Relaxed structures: P212121 Ag2SiO3(011) on Fd-3m C(110)

1 cell of Ag2SiO3(011) on 6 of C(110), with [100] along [1-1-2]; the film is strained by +1.3% and −4.2% in the plane and +2.4% along its normal. The learned potential PET-MAD placed the film on the substrate, for up to three pairs of terminations. DFT then relaxed up to 6 Å on each side of the interface, with the rest of the substrate held and the rest of the film rigid, and the same atoms of each slab alone.

The strained slab of P212121 Ag2SiO3(011) alone (32 Ag, 48 O and 16 Si atoms), relaxed in r2SCAN+rVV10:
96
Lattice="2.5165 3.5588 0 -10.0658 7.1176 0 0 0 35.84" pbc="T T F"
Ag -3.955 3.812 6.847
Ag -7.442 6.801 6.829
O -1.247 1.692 7.109
O -8.627 8.479 7.205
O -5.779 5.629 7.27
Ag -0.642 4.774 7.677
Si 0.049 1.482 8.005
Ag -6.676 8.745 8.441
O -3.109 7.008 8.511
O -2.566 4.49 8.55
Si -5.928 5.043 8.753
O -0.019 0.215 9.099
O 0.127 2.748 9.092
Si -3.132 5.705 9.478
O -7.3 5.259 9.601
O -4.731 5.501 9.801
Ag -2.424 2.772 9.954
Si 1.317 3.229 10.107
Ag -7.737 7.177 10.594
O -2.316 5.889 10.839
O 0.73 4.471 10.975
O -8.175 9.209 11.086
Ag -5.058 7.595 11.581
Ag -4.755 4.101 12.057
Ag -1.126 4.179 12.055
Ag -0.281 1.51 12.466
O -7.74 6.144 12.917
O -5.103 5.942 13.2
O -2.724 3.645 13.363
Ag -7.29 9.548 13.43
Si -6.531 6.086 13.965
O 0.788 2.241 14.322
O 0.239 4.796 14.319
Ag -3.126 5.994 14.266
Si -2.595 2.803 14.716
O -6.531 7.429 14.919
O -6.65 4.846 15.043
Si 0.265 3.45 15.265
O -3.929 2.882 15.641
O -1.318 3.226 15.667
Ag -9.141 7.578 15.713
Si -5.397 7.949 15.998
Ag -4.406 4.825 16.549
O 1.131 3.617 16.603
O -6.015 9.23 16.776
O -4.924 6.842 17.05
Ag -1.718 5.198 17.501
Ag -1.425 1.746 17.92
Ag -7.862 8.942 17.918
Ag -7.017 6.273 18.329
O -4.411 3.789 18.78
O -1.773 3.588 19.063
O 0.606 1.291 19.226
Ag -3.96 7.194 19.292
Si -3.201 3.732 19.828
Ag 0.203 3.639 20.129
O -5.948 7.004 20.185
O -6.497 9.559 20.182
Si -9.331 7.566 20.579
O -3.202 5.074 20.782
O -3.32 2.491 20.906
Si -6.471 8.213 21.128
O -0.599 0.528 21.504
O -8.054 7.989 21.53
Ag -5.812 5.223 21.575
Si -2.067 5.594 21.861
Ag -1.076 2.47 22.412
O -5.605 8.38 22.466
O -2.685 6.875 22.639
O -1.595 4.487 22.913
Ag 1.612 2.843 23.364
Ag -8.162 6.509 23.783
Ag -4.532 6.588 23.78
Ag -3.645 3.904 24.258
O -1.085 1.543 24.748
O -8.524 8.355 24.862
O -6.168 5.935 25.006
Ag -0.627 4.808 25.251
Si 0.174 1.383 25.73
Ag -6.558 8.385 25.889
O -3.217 7.086 26.043
O -2.583 4.59 26.239
Si -6.069 5.105 26.365
O 0.299 2.681 26.732
O -9.939 7.218 26.746
Si -3.245 5.804 27.093
O -7.397 5.24 27.299
O -4.847 5.554 27.335
Ag -2.046 2.782 27.407
Si 1.475 3.154 27.831
Ag -7.777 7.15 28.161
O 0.9 4.425 28.634
O -2.736 6.133 28.575
O -7.965 9.113 28.719
Ag -1.084 4.95 29.029
Ag -5.072 7.27 28.993

The strained slab of P212121 Ag2SiO3(011) alone (32 Ag, 48 O and 16 Si atoms), relaxed in r2SCAN+rVV10:
96
Lattice="2.5165 3.5588 0 -10.0658 7.1176 0 0 0 38.4" pbc="T T F"
Ag -7.04 7.717 7.562
Ag -4.174 7.255 7.856
O -7.22 9.749 8.296
O -7.146 5.818 8.544
O -4.73 3.651 8.785
Ag 0.799 2.472 8.93
Si -6.024 9.591 9.381
O -1.724 4.729 9.676
O -1.097 2.159 9.779
Ag -5.134 5.689 9.861
Si -2.031 6.273 10.078
O -8.515 7.344 10.346
O -6.152 8.319 10.409
Si -1.686 3.402 10.628
O -3.274 3.159 11.025
O -3.355 6.375 11.059
Ag 1.421 4.02 11.196
Si -7.39 7.884 11.425
O -0.873 3.604 12.015
Ag -6.44 4.699 12.042
O -8.002 9.177 12.181
O -6.892 6.76 12.445
Ag -3.682 5.074 12.842
Ag 0.186 1.802 13.339
Ag -0.927 5.282 13.342
Ag -6.519 9.809 13.751
O -3.912 7.325 14.201
O -3.79 3.565 14.485
O -1.411 1.268 14.648
Ag -5.978 7.171 14.714
Si -5.218 3.709 15.249
O 1.551 2.418 15.604
Ag -1.814 3.617 15.551
O -7.966 6.981 15.606
Si 1.233 3.984 16
O -5.219 5.051 16.204
O -2.821 6.027 16.327
Si -8.489 8.19 16.549
O -0.101 4.064 16.925
O -0.006 0.848 16.951
Ag -5.313 8.759 16.997
Si -4.085 5.571 17.282
Ag -3.094 2.447 17.834
O -7.623 8.357 17.888
O -4.703 6.852 18.061
O -3.612 4.465 18.335
Ag -0.406 2.82 18.785
Ag -6.55 6.565 19.202
Ag -7.663 10.045 19.205
Ag -3.189 7.455 19.613
O -0.582 4.971 20.064
O -0.461 1.211 20.347
O -8.148 6.031 20.511
Ag -2.648 4.816 20.577
Si -1.889 1.354 21.112
Ag -8.55 8.38 21.413
O -4.636 4.627 21.469
O -5.185 7.181 21.466
Si -5.503 8.747 21.863
O -1.89 2.697 22.067
O 0.509 3.672 22.19
Si -5.159 5.836 22.412
O -6.742 5.612 22.814
O -6.837 8.827 22.788
Ag -1.983 6.404 22.86
Si -0.755 3.217 23.145
Ag -9.829 7.21 23.696
O -4.293 6.002 23.75
O -1.373 4.498 23.924
O -0.283 2.11 24.197
Ag -7.142 7.583 24.648
Ag -3.22 4.21 25.065
Ag -4.333 7.691 25.068
Ag 0.012 5.104 25.563
O -7.39 9.784 25.959
O -7.26 5.983 26.213
Ag 0.585 2.402 26.387
O -4.821 3.717 26.384
Si -6.164 9.688 26.977
Ag -5.198 6.034 27.209
O -1.392 2.317 27.328
O -1.931 4.871 27.377
Si -2.229 6.449 27.777
O -8.676 7.443 27.987
O -6.291 8.446 28.053
Si -1.926 3.52 28.324
Ag 1.1 3.981 28.56
O -3.592 6.594 28.625
O -3.481 3.296 28.729
Si -7.517 7.982 29.024
Ag -6.421 4.92 29.492
O -0.976 3.649 29.61
O -8.186 9.226 29.858
O -6.964 6.902 30.102
Ag -0.269 1.836 30.582
Ag -8.936 6.369 30.841

The interface (32 Ag, 132 C, 12 H, 48 O and 16 Si atoms), relaxed in r2SCAN+rVV10:
240
Lattice="2.5165 3.5588 0 -10.0658 7.1176 0 0 0 51.84" pbc="T T F"
H -0.001 1.197 6.808
H -3.775 3.25 6.808
H -1.259 3.25 6.808
H 1.258 3.25 6.808
H -5.034 4.755 6.808
H -2.518 4.755 6.808
H -0.001 4.755 6.808
H -8.808 6.809 6.808
H -6.292 6.809 6.808
H -3.775 6.809 6.808
H -7.551 8.314 6.808
H -5.034 8.314 6.808
C -2.517 1.797 7.719
C 0 1.797 7.719
C -1.258 2.65 7.72
C 1.258 2.65 7.72
C -7.55 5.356 7.719
C -5.033 5.356 7.719
C -2.517 5.356 7.719
C -6.291 6.209 7.72
C -3.775 6.209 7.72
C -1.258 6.209 7.72
C -7.55 8.915 7.719
C -6.291 9.768 7.72
C 0 0.886 8.948
C -3.775 3.561 8.948
C -1.259 3.561 8.948
C 1.258 3.561 8.948
C -5.033 4.444 8.948
C -2.517 4.444 8.948
C 0 4.444 8.948
C -8.808 7.12 8.948
C -6.292 7.12 8.948
C -3.775 7.12 8.948
C -7.55 8.003 8.948
C -5.033 8.003 8.948
C 0 1.778 10.204
C -1.259 2.669 10.204
C 1.258 2.669 10.204
C -5.033 5.337 10.204
C -2.516 5.337 10.204
C 0 5.337 10.204
C -6.292 6.227 10.204
C -3.775 6.227 10.204
C -1.259 6.227 10.204
C -7.549 8.896 10.204
C -5.033 8.896 10.204
C -6.292 9.786 10.204
C 0 0.89 11.458
C -3.775 3.559 11.458
C -1.258 3.559 11.458
C 1.258 3.559 11.458
C -5.033 4.449 11.458
C -2.517 4.449 11.458
C 0 4.449 11.458
C -8.808 7.118 11.458
C -6.291 7.118 11.458
C -3.775 7.118 11.458
C -7.549 8.007 11.458
C -5.033 8.007 11.458
C -2.516 1.779 12.716
C 0 1.779 12.716
C -3.775 2.669 12.716
C -1.258 2.669 12.716
C 1.258 2.669 12.716
C -7.549 5.338 12.716
C -5.033 5.338 12.716
C -2.517 5.338 12.716
C -8.808 6.228 12.716
C -6.291 6.228 12.716
C -3.775 6.228 12.716
C -7.549 8.897 12.716
C 0 0.89 13.975
C -3.775 3.559 13.975
C -1.258 3.559 13.975
C 1.258 3.559 13.975
C -5.033 4.449 13.975
C -2.517 4.449 13.975
C 0 4.449 13.975
C -8.808 7.118 13.975
C -6.291 7.118 13.975
C -3.775 7.118 13.975
C -7.549 8.007 13.975
C -5.033 8.007 13.975
C -2.516 1.779 15.233
C 0 1.779 15.233
C -3.775 2.669 15.233
C -1.258 2.669 15.233
C 1.258 2.669 15.233
C -7.549 5.338 15.233
C -5.033 5.338 15.233
C -2.517 5.338 15.233
C -8.808 6.228 15.233
C -6.291 6.228 15.233
C -3.775 6.228 15.233
C -7.549 8.897 15.233
C 0 0.89 16.491
C -3.775 3.559 16.491
C -1.258 3.559 16.491
C 1.258 3.559 16.491
C -5.033 4.449 16.491
C -2.517 4.449 16.491
C 0 4.449 16.491
C -8.808 7.118 16.491
C -6.291 7.118 16.491
C -3.775 7.118 16.491
C -7.549 8.007 16.491
C -5.033 8.007 16.491
C -2.517 1.788 17.741
C 0.003 1.783 17.747
C 1.258 2.666 17.74
C -7.549 5.344 17.743
C -1.26 6.229 17.749
C -7.553 8.895 17.741
C -6.295 9.782 17.739
C -1.261 2.671 17.751
C -5.028 5.338 17.76
C -2.518 5.338 17.756
C -6.289 6.225 17.754
C -3.774 6.225 17.75
C 0.007 0.845 19.025
C -3.774 3.561 19.022
C -1.261 3.603 19.042
C 1.259 3.589 19.025
C -5.032 4.402 19.049
C 0 4.427 19.027
C -2.515 4.451 19.027
C -8.809 7.114 18.997
C -3.776 7.135 19.042
C -6.294 7.159 19.028
C -7.551 7.995 19
C -5.037 7.99 19.034
C -2.478 1.873 20.102
C 0.008 1.879 20.107
C -1.251 2.562 20.135
C 1.237 2.57 20.088
C -7.543 5.442 20.121
C -3.794 6.132 20.137
C -5.037 5.437 20.155
C -6.301 6.152 20.151
C -1.223 6.182 20.244
C -7.576 8.935 20.204
C -6.289 9.74 20.221
C -2.541 5.374 20.294
Ag -8.406 7.73 21.783
Ag -3.033 3.872 21.879
Ag -5.855 5.998 22.268
O -0.429 5.608 23.015
O -10.014 7.082 23.003
O -6.542 8.099 23.006
Ag -0.686 1.961 23.844
O -2.857 4.973 23.872
Si -6.992 9.374 23.868
O -5.47 4.735 23.966
Si -1.286 5.268 24.329
O -8.263 6.291 24.82
Si -4.156 4.595 24.872
O -8.226 8.941 24.877
O -0.75 3.966 25.135
O -3.881 3.022 25.321
Ag -4.688 7.631 25.284
Si -8.158 7.586 25.826
Ag 1.167 4.021 26.159
O -4.16 5.485 26.206
O -6.705 7.484 26.531
O -9.395 7.663 26.846
Ag -1.726 3.122 27.087
Ag -6.21 5.647 27.599
Ag -2.557 5.758 27.602
Ag -6.491 9.112 28.011
O 0.364 3.624 28.461
O -3.221 2.485 28.744
O -3.664 7.521 28.908
Ag 0.907 1.625 28.974
Si -0.093 4.746 29.509
Ag -3.832 4.366 29.811
O -8.675 6.805 29.866
O -6.083 7.139 29.864
Si -4.501 7.362 30.26
O -1.344 1.634 30.464
O -1.223 4.22 30.587
Si -7.36 6.715 30.809
O -7.044 5.148 31.211
O -3.981 6.13 31.185
Ag -7.883 9.899 31.257
Si -1.232 2.877 31.542
Ag -1.991 6.329 32.093
O -7.492 7.587 32.148
O 0.182 2.721 32.321
O -2.433 2.953 32.594
Ag -5.052 5.428 33.045
Ag 0.527 0.884 33.462
Ag -5.887 8.112 33.465
Ag 0.245 4.349 33.873
O -2.966 5.979 34.324
O -6.551 4.84 34.607
Ag -2.423 3.979 34.837
O -6.993 9.876 34.77
Si -3.423 7.1 35.372
O -1.939 2.042 35.729
O 0.653 2.376 35.726
Ag -7.161 6.72 35.673
Si -7.831 9.716 36.123
O -4.674 3.988 36.327
O -4.553 6.574 36.45
Si -0.624 1.952 36.672
O -7.311 8.485 37.048
O -0.308 0.385 37.074
Ag -1.147 5.136 37.12
Si -4.562 5.231 37.405
O -0.756 2.824 38.01
Ag -5.321 8.683 37.956
O -3.147 5.075 38.184
O -5.763 5.308 38.457
Ag -8.382 7.783 38.908
Ag -2.803 3.238 39.325
Ag 0.849 3.349 39.328
Ag -3.035 6.621 39.878
O -6.224 8.19 40.168
O -9.854 7.062 40.429
O -0.339 5.079 40.564
Ag -5.721 6.136 40.708
Si -6.722 9.324 41.178
Ag -0.388 1.875 41.418
O -5.211 4.266 41.828
O -2.659 4.727 41.777
Si -1.02 4.845 42.003
O -7.979 6.229 42.14
O -7.835 8.793 42.266
Si -3.85 4.144 42.737
O -0.426 3.579 42.795
Ag -4.578 7.451 42.896
O -3.429 2.582 42.998
Si -7.831 7.462 43.229
Ag 1.483 3.871 43.668
O -6.44 7.207 44.019
O -4.034 4.762 44.225
O -9.052 7.598 44.287
Ag -2.816 6.488 44.752
Ag -6.342 9.117 45.026

The strained slab of P212121 Ag2SiO3(011) alone (32 Ag, 48 O and 16 Si atoms), relaxed in r2SCAN+rVV10:
96
Lattice="2.5165 3.5588 0 -10.0658 7.1176 0 0 0 38.4" pbc="T T F"
Ag -8.43 7.95 7.621
Ag -2.01 3.313 7.899
O -0.71 5.149 8.438
O -6.443 8.463 8.37
O -0.13 0.112 8.65
Ag -5.928 6.476 9.009
Si -6.975 9.56 9.438
O -2.963 4.99 9.675
Ag -0.512 1.954 9.758
O -5.541 4.579 9.881
Si -1.348 5.106 9.928
O -8.232 6.437 10.397
O -8.083 9.001 10.524
Si -4.142 4.444 10.666
O -0.776 3.853 10.819
O -3.699 2.862 10.888
Ag -4.644 7.596 11.243
Si -8.094 7.662 11.486
Ag 1.149 4.002 11.959
O -4.153 5.169 12.104
O -6.66 7.512 12.227
O -9.326 7.744 12.502
Ag -1.788 3.148 12.785
Ag -6.195 5.686 13.335
Ag -2.543 5.797 13.338
Ag -6.477 9.152 13.747
O 0.378 3.664 14.197
O -3.207 2.525 14.481
O -3.649 7.561 14.644
Ag 0.921 1.664 14.71
Si -0.079 4.785 15.245
Ag -3.817 4.405 15.547
O -8.66 6.845 15.602
O -6.069 7.178 15.6
Si -4.486 7.401 15.997
O -1.329 1.673 16.2
O -1.209 4.259 16.324
Si -7.346 6.754 16.545
O -7.03 5.187 16.947
O -3.967 6.17 16.922
Ag -7.869 9.938 16.993
Si -1.218 2.916 17.278
Ag -1.977 6.368 17.83
O -7.478 7.626 17.884
O 0.196 2.76 18.057
O -2.419 2.993 18.331
Ag -5.038 5.468 18.782
Ag 0.541 0.923 19.198
Ag -5.873 8.151 19.201
Ag 0.259 4.388 19.61
O -2.952 6.018 20.06
O -6.537 4.879 20.343
O -6.979 9.915 20.507
Ag -2.408 4.019 20.573
Si -3.409 7.14 21.108
Ag -7.147 6.759 21.41
O -1.924 2.082 21.465
O 0.667 2.415 21.463
Si -7.816 9.755 21.859
O -4.659 4.027 22.063
O -4.539 6.614 22.186
Si -0.61 1.991 22.408
O -0.294 0.424 22.81
O -7.297 8.524 22.784
Ag -1.133 5.175 22.856
Si -4.547 5.271 23.141
O -0.742 2.863 23.747
Ag -5.307 8.723 23.693
O -3.133 5.115 23.92
O -5.748 5.347 24.194
Ag -8.367 7.822 24.644
Ag -2.789 3.277 25.061
Ag 0.863 3.388 25.064
Ag -3.021 6.66 25.614
O -6.21 8.229 25.904
O -9.84 7.102 26.166
O -0.325 5.118 26.3
Ag -5.707 6.176 26.444
Si -6.707 9.363 26.915
Ag -0.374 1.915 27.154
O -2.645 4.766 27.514
O -5.197 4.306 27.564
Si -1.006 4.885 27.739
O -7.965 6.268 27.876
O -7.82 8.832 28.002
O -0.412 3.618 28.531
Si -3.835 4.184 28.473
Ag -4.564 7.491 28.632
O -3.415 2.622 28.734
Si -7.817 7.501 28.965
Ag 1.498 3.91 29.405
O -6.426 7.246 29.755
O -4.02 4.802 29.961
O -9.038 7.638 30.024
Ag -2.802 6.527 30.489
Ag -6.328 9.156 30.762
